Relaxed structures from a DFT study of an interstitial N2 molecule in amorphous In-Ga-Zn oxide (In:Ga:Zn = 5:1:3)

They can include metastable forms and reference structures, such as a clean host or a free molecule. Learned potentials proposed many of the starting structures, and made any amorphous part.

A periodic cell (Ga8In40N2O96Zn24), relaxed in r2SCAN:
170
Lattice="12.8931 0 0 0 12.8931 0 0 0 12.8931" pbc="T T T"
O 3.891 4.067 0.038
In 9.83 8.45 0.08
In 5.678 10.258 0.169
In 6.42 6.855 0.347
O 11.508 1.398 0.393
Zn 2.752 5.607 0.507
O 1.428 2.559 0.625
O 8.811 12.576 0.599
Zn 0.272 4.131 0.696
O 4.29 6.907 0.737
O 4.765 12.037 0.684
O 1.994 12.286 0.742
O 6.025 1.981 1.087
O 0.165 9.202 1.126
O 7.005 4.829 1.243
O 8.278 7.264 1.166
Zn 7.975 1.393 1.264
In 3.375 2.381 1.349
O 9.398 2.807 1.344
In 9.191 4.993 1.375
O 1.053 5.755 1.419
O 7.218 10.162 1.575
N 11.732 11.813 1.65
Zn 0.923 7.601 1.803
O 4.532 9.619 1.872
O 10.584 6.42 2.049
O 9.96 9.402 2.045
N 12.705 11.885 2.158
In 8.831 11.312 2.253
Ga 4.205 7.847 2.381
In 3.63 11.864 2.36
In 11.118 1.887 2.466
O 12.204 3.779 2.456
Zn 11.8 9.396 2.632
O 3.806 1.004 2.864
O 2.696 3.695 2.868
O 2.476 7.855 2.95
O 7.396 0.898 3.128
Zn 5.623 1.582 3.11
O 5.439 6.642 3.108
In 9.099 7.605 3.154
O 9.993 0.002 3.287
In 6.646 4.982 3.293
In 12.068 5.746 3.32
O 0.086 1.228 3.406
In 6.21 9.862 3.395
O 8.669 5.326 3.509
O 12.561 7.801 3.508
In 0.926 3.146 3.72
O 5.495 3.405 3.948
O 2.308 11.243 3.902
O 5.228 11.652 4
Zn 3.761 4.354 4.221
O 8.142 10.845 4.234
Ga 8.705 1.369 4.293
O 10.241 2.433 4.33
O 7.322 8.193 4.316
O 4.61 8.777 4.331
Zn 2.761 9.395 4.285
O 11.948 10.659 4.277
O 0.928 5.314 4.544
In 0.53 12.405 4.532
Zn 2.082 6.823 4.573
Ga 5.467 7.231 4.986
O 10.082 8.205 5.007
In 9.419 4.204 5.141
In 10.26 11.848 5.134
O 11.213 5.232 5.23
O 3.809 6.11 5.253
Zn 6.774 12.178 5.278
O 7.854 2.832 5.417
In 12.237 8.719 5.385
O 6.547 5.606 5.454
O 1.53 8.486 5.519
In 3.716 12.1 5.468
O 8.503 0.201 5.746
In 8.316 9.321 5.836
O 1.994 0.287 5.867
O 0.775 2.999 5.86
O 11.923 12.885 6.047
O 3.749 3.535 6.102
In 5.965 3.589 6.09
O 5.263 0.351 6.235
Zn 10.191 6.77 6.399
Zn 2.443 2.102 6.482
In 0.163 5.208 6.541
O 3.657 10.339 6.635
In 12.069 2.031 6.703
O 5.743 7.953 6.762
O 6.772 10.673 6.771
O 9.577 10.761 6.805
Ga 3.596 5.246 6.912
O 9.053 5.248 7.004
O 12.054 7.12 6.993
O 12.611 10.049 6.981
Zn 8.261 1.649 7.071
In 7.196 6.427 7.325
In 1.765 9.526 7.285
Ga 5.267 9.67 7.285
O 10.146 2.252 7.44
O 8.7 7.984 7.464
O 2 5.741 7.583
O 6.41 2.399 7.736
Zn 12.714 12.011 7.705
O 5.252 5.137 7.762
Ga 5.048 1.106 7.89
Zn 10.92 10.115 7.977
Zn 8.113 11.646 8.003
O 12.211 4.022 8.075
O 3.28 1.57 8.189
O 12.874 1.14 8.48
O 1.496 11.32 8.549
In 10.057 4.069 8.582
O 8.468 0.563 8.744
Zn 11.672 7.273 8.883
O 2.255 8.424 8.936
O 11.308 11.723 9.109
In 1.957 0.359 9.222
In 10.566 0.785 9.248
O 5.017 9.823 9.157
O 5.769 0.436 9.415
O 6.987 6.874 9.374
O 10.828 8.917 9.445
O 8.108 3.995 9.495
In 8.738 8.618 9.512
O 8.071 10.571 9.639
In 2.127 6.364 9.674
In 7.119 2.084 9.82
In 5.466 5.199 9.828
O 10.379 5.849 9.758
In 0.155 3.275 9.942
O 2.084 4.246 10.033
Zn 5.573 8.174 10.008
Zn 5.42 11.557 9.964
O 0.053 6.589 10.124
In 2.515 10.093 10.091
O 10.896 2.703 10.173
O 4.157 6.755 10.255
O 3.356 12.024 10.354
O 5.28 3.248 10.536
In 8.423 5.705 10.746
Zn 11.634 10.518 10.681
O 1.398 1.66 10.798
O 0.456 9.524 11.046
In 3.217 2.946 11.144
O 9.832 0.408 11.183
Ga 11.342 5.633 11.402
O 8.686 7.72 11.366
In 8.492 11.684 11.403
Ga 0.289 7.759 11.595
O 6.536 5.458 11.663
O 6.432 11.809 11.67
O 12.465 4.247 11.787
O 7.709 2.253 11.851
O 1.96 7.031 11.936
O 5.748 8.499 11.961
O 10.127 10.421 12.049
O 12.652 11.993 11.981
In 9.914 2.494 12.088
Zn 3.685 7.968 12.062
O 3.085 9.869 12.107
O 9.741 4.783 12.21
Zn 3.369 12.401 12.215
O 3.929 1.387 12.322
O 11.528 7.277 12.292
In 6.098 3.595 12.63
Zn 5.783 0.555 12.661
In 0.617 0.903 12.673
Zn 10.802 12.457 12.678
In 1.123 10.532 12.839

A periodic cell (Ga8In40N2O96Zn24), relaxed in HSE06:
170
Lattice="12.8931 0 0 0 12.8931 0 0 0 12.8931" pbc="T T T"
O 3.903 4.046 0.055
In 9.806 8.453 0.06
In 5.711 10.254 0.189
In 6.427 6.855 0.305
O 11.505 1.41 0.393
Zn 2.78 5.62 0.475
O 1.407 2.564 0.595
O 8.822 12.559 0.607
Zn 0.27 4.15 0.71
O 4.315 6.911 0.734
O 4.738 11.998 0.673
O 1.961 12.293 0.737
O 6.079 1.965 1.045
O 8.267 7.275 1.145
O 6.996 4.842 1.239
O 0.177 9.201 1.155
Zn 8.005 1.384 1.268
In 3.321 2.391 1.347
O 9.409 2.82 1.314
In 9.173 4.991 1.371
O 1.094 5.758 1.389
O 7.225 10.174 1.589
N 11.755 11.822 1.663
Zn 0.924 7.586 1.83
O 4.565 9.588 1.868
O 9.959 9.393 2.032
O 10.56 6.397 2.074
N 12.71 11.893 2.184
In 8.836 11.305 2.263
Ga 4.214 7.835 2.384
In 3.638 11.888 2.364
In 11.126 1.91 2.454
O 12.209 3.801 2.478
Zn 11.794 9.381 2.642
O 3.835 1.019 2.807
O 2.671 3.654 2.911
O 2.489 7.849 2.958
O 7.399 0.906 3.124
Zn 5.641 1.625 3.065
O 5.403 6.62 3.143
In 9.091 7.612 3.137
In 6.641 5.003 3.289
O 9.996 12.877 3.293
O 0.074 1.246 3.418
In 12.025 5.744 3.368
In 6.209 9.857 3.398
O 8.651 5.319 3.508
O 12.554 7.781 3.526
In 0.898 3.161 3.754
O 5.515 3.423 3.947
O 2.317 11.252 3.884
O 5.212 11.645 3.988
Zn 3.77 4.341 4.225
O 8.117 10.842 4.222
Ga 8.706 1.359 4.285
O 10.196 2.457 4.266
O 7.341 8.196 4.293
O 4.619 8.779 4.336
Zn 2.766 9.398 4.268
O 11.963 10.661 4.285
In 0.551 12.429 4.529
O 0.899 5.322 4.573
Zn 2.068 6.826 4.584
Ga 5.435 7.221 5.003
O 10.092 8.199 4.994
In 9.399 4.202 5.136
In 10.295 11.865 5.135
O 11.2 5.2 5.254
O 3.788 6.101 5.27
Zn 6.786 12.164 5.275
O 7.857 2.829 5.437
In 12.247 8.726 5.39
O 6.538 5.606 5.468
O 1.534 8.505 5.52
In 3.733 12.078 5.472
O 8.525 0.198 5.737
O 2.033 0.293 5.822
In 8.334 9.321 5.812
O 0.779 2.995 5.881
O 11.953 -0.001 6.039
O 3.772 3.529 6.106
In 5.978 3.597 6.096
O 5.273 0.305 6.258
Zn 10.192 6.765 6.386
Zn 2.467 2.093 6.473
In 0.165 5.205 6.568
O 3.668 10.333 6.637
In 12.112 2.018 6.756
O 5.74 7.945 6.758
O 6.795 10.654 6.753
O 9.597 10.756 6.768
Ga 3.599 5.232 6.921
O 9.054 5.249 7.002
O 12.054 7.108 6.988
O 12.627 10.035 6.989
Zn 8.283 1.649 7.062
In 7.199 6.437 7.319
In 1.785 9.529 7.285
Ga 5.288 9.669 7.279
O 10.183 2.25 7.446
O 8.686 7.995 7.455
O 2.007 5.718 7.607
O 6.401 2.395 7.731
Zn 12.712 12.005 7.716
O 5.248 5.132 7.77
Ga 5.059 1.093 7.893
Zn 10.925 10.116 7.965
Zn 8.135 11.635 7.99
O 12.237 4.015 8.106
O 3.288 1.541 8.18
O 0.001 1.096 8.483
O 1.503 11.327 8.543
In 10.076 4.064 8.576
O 8.475 0.571 8.727
Zn 11.677 7.271 8.883
O 2.252 8.448 8.946
O 5.078 9.826 9.137
O 11.289 11.727 9.104
In 1.964 0.364 9.225
In 10.555 0.783 9.259
O 5.776 0.442 9.427
O 6.983 6.858 9.361
O 10.817 8.911 9.423
O 8.141 3.982 9.477
In 8.74 8.623 9.498
O 8.114 10.576 9.631
In 2.133 6.377 9.683
In 7.121 2.093 9.803
In 5.455 5.204 9.826
O 10.387 5.835 9.758
In 0.163 3.313 9.99
Zn 5.558 8.171 10.001
Zn 5.392 11.561 9.975
O 2.088 4.26 10.087
O 0.066 6.605 10.122
In 2.423 10.107 10.115
O 10.917 2.687 10.181
O 4.155 6.751 10.246
O 3.332 12.01 10.355
O 5.273 3.262 10.541
In 8.419 5.695 10.715
Zn 11.594 10.516 10.681
O 1.391 1.665 10.791
O 0.418 9.534 11.066
O 9.803 0.41 11.177
In 3.224 2.943 11.162
O 8.687 7.708 11.336
Ga 11.311 5.647 11.418
In 8.484 11.68 11.397
O 6.544 5.449 11.648
Ga 0.285 7.76 11.593
O 6.435 11.791 11.679
O 7.728 2.294 11.808
O 12.439 4.273 11.801
O 1.966 7.06 11.919
O 5.737 8.513 11.961
O 10.092 10.406 12.04
O 12.626 11.996 12.002
In 9.904 2.51 12.071
Zn 3.676 8.011 12.091
O 3.018 9.887 12.109
O 9.718 4.803 12.208
Zn 3.34 12.384 12.221
O 3.905 1.378 12.333
O 11.518 7.291 12.29
In 6.116 3.589 12.622
Zn 5.746 0.534 12.667
In 0.599 0.906 12.66
Zn 10.775 12.482 12.679
In 1.082 10.54 12.862
